Relaxed crystal structures

SrBe2BO4F (P31c), relaxed in r2SCAN:
{"group": "P31c", "cell": {"a": 4.497, "c": 9.083}, "sites": [["Sr", "2b", "1/3", "2/3", 0.75], ["Be", "2b", "1/3", "2/3", 0.0726], ["Be", "2b", "1/3", "2/3", 0.4181], ["B", "2a", 0, 0, 0.0313], ["O", "2b", "1/3", "2/3", 0.2456], ["O", "6c", 0.3143, -0.0028, -0.0064], ["F", "2a", 0, 0, 0.1976]]}

SrBe2SiO5 (P31c), relaxed in r2SCAN:
{"group": "P31c", "cell": {"a": 4.682, "c": 9.199}, "sites": [["Sr", "2b", "1/3", "2/3", 0.75], ["Be", "2b", "1/3", "2/3", 0.0743], ["Be", "2b", "1/3", "2/3", 0.4071], ["Si", "2a", 0, 0, 0.0437], ["O", "2b", "1/3", "2/3", 0.2408], ["O", "6c", 0.3382, -0.0025, -0.0113], ["O", "2a", 0, 0, 0.2144]]}

CaBe2SiO5 (P31c), relaxed in r2SCAN:
{"group": "P31c", "cell": {"a": 4.616, "c": 9.074}, "sites": [["Ca", "2b", "1/3", "2/3", 0.75], ["Be", "2b", "1/3", "2/3", 0.0683], ["Be", "2b", "1/3", "2/3", 0.403], ["Si", "2a", 0, 0, 0.0397], ["O", "2b", "1/3", "2/3", 0.2357], ["O", "6c", 0.3393, -0.0044, -0.0175], ["O", "2a", 0, 0, 0.2129]]}

SrB2O3F2 (P31m), relaxed in r2SCAN:
{"group": "P31m", "cell": {"a": 4.456, "c": 4.578}, "sites": [["Sr", "1a", 0, 0, 0.5], ["B", "2b", "1/3", "2/3", -0.001], ["O", "3c", 0.3846, 0, -0.086], ["F", "2b", "1/3", "2/3", 0.3349]]}

SrB2O3F2 (P21), relaxed in r2SCAN:
{"group": "P2_1", "cell": {"a": 4.372, "b": 4.204, "c": 8.617, "beta": 88.74}, "sites": [["Sr", "2a", 0.766, 0.48, 0.3481], ["B", "2a", 0.3265, 0.03, 0.15], ["B", "2a", 0.8245, 0.0039, -0.0017], ["O", "2a", 0.6425, 0.9486, 0.1362], ["O", "2a", 0.2687, 0.3652, 0.1435], ["O", "2a", 0.1366, 0.8633, 0.0304], ["F", "2a", 0.2197, 0.9267, 0.3005], ["F", "2a", 0.2608, 0.467, 0.5011]]}

Sr3B8O13F4 (Cm), relaxed in r2SCAN:
{"group": "Cm", "cell": {"a": 6.101, "b": 27.915, "c": 4.22, "beta": 133.85}, "sites": [["Sr", "2a", 0.211, 0, 0.211], ["Sr", "4b", 0.7746, 0.2034, 0.2895], ["B", "4b", 0.3333, 0.1425, 0.2987], ["B", "4b", 0.8238, 0.0958, 0.8156], ["B", "4b", 0.6744, 0.0469, 0.1434], ["B", "4b", 0.1775, 0.0967, 0.6706], ["O", "4b", 0.6485, 0.1383, 0.691], ["O", "4b", 0.2721, 0.1407, 0.904], ["O", "4b", 0.1382, 0.1056, 0.2713], ["O", "4b", 0.3574, 0.0547, 0.9016], ["O", "4b", 0.7244, 0.0524, 0.8555], ["O", "4b", 0.8684, 0.0855, 0.5039], ["O", "2a", 0.7738, 0, 0.3466], ["F", "4b", 0.2362, 0.1888, 0.3074], ["F", "4b", 0.2625, 0.2506, 0.791]]}

SrB3O5F (P21), relaxed in r2SCAN:
{"group": "P2_1", "cell": {"a": 4.409, "b": 4.226, "c": 19.298, "beta": 89.4}, "sites": [["Sr", "2a", 0.2048, 0, 0.1391], ["Sr", "2a", 0.7622, 0.4833, 0.4329], ["B", "2a", 0.3175, 0.0342, 0.3451], ["B", "2a", 0.8111, 0.0072, 0.2776], ["B", "2a", 0.6651, 0.5302, 0.2069], ["B", "2a", 0.165, 0.5062, 0.2789], ["B", "2a", 0.6705, 0.5313, 0.0715], ["B", "2a", 0.1783, 0.5069, -0.0005], ["O", "2a", 0.6324, 0.957, 0.339], ["O", "2a", 0.2568, 0.3674, 0.3424], ["O", "2a", 0.1245, 0.8661, 0.2917], ["O", "2a", 0.3478, 0.4554, 0.2181], ["O", "2a", 0.7151, 0.8677, 0.2148], ["O", "2a", 0.8569, 0.3636, 0.2626], ["O", "2a", 0.7671, 0.4262, 0.1391], ["O", "2a", 0.3532, 0.4591, 0.0606], ["O", "2a", 0.7226, 0.8683, 0.0636], ["O", "2a", 0.8664, 0.3642, 0.0153], ["F", "2a", 0.2157, 0.9291, 0.412], ["F", "2a", 0.261, 0.47, 0.5006]]}

SrB2O3F2 (P321), relaxed in r2SCAN:
{"group": "P321", "cell": {"a": 4.42, "c": 4.575}, "sites": [["Sr", "1a", 0, 0, 0], ["B", "2d", "1/3", "2/3", 0.4334], ["O", "3f", 0.6295, 0, 0.5], ["F", "2d", "1/3", "2/3", 0.0852]]}

SrB2O3F2 (P21/c), relaxed in r2SCAN:
{"group": "P2_1/c", "cell": {"a": 4.375, "b": 4.206, "c": 17.203, "beta": 88.9}, "sites": [["Sr", "4e", 0.7638, 0.266, 0.4243], ["B", "4e", 0.3272, 0.8048, 0.3251], ["B", "4e", 0.8247, 0.7788, 0.2489], ["O", "4e", 0.6428, 0.724, 0.3178], ["O", "4e", 0.2682, 0.1395, 0.3222], ["O", "4e", 0.1364, 0.638, 0.2654], ["F", "4e", 0.2236, 0.6983, 0.4005], ["F", "4e", 0.2594, 0.2352, 0.501]]}
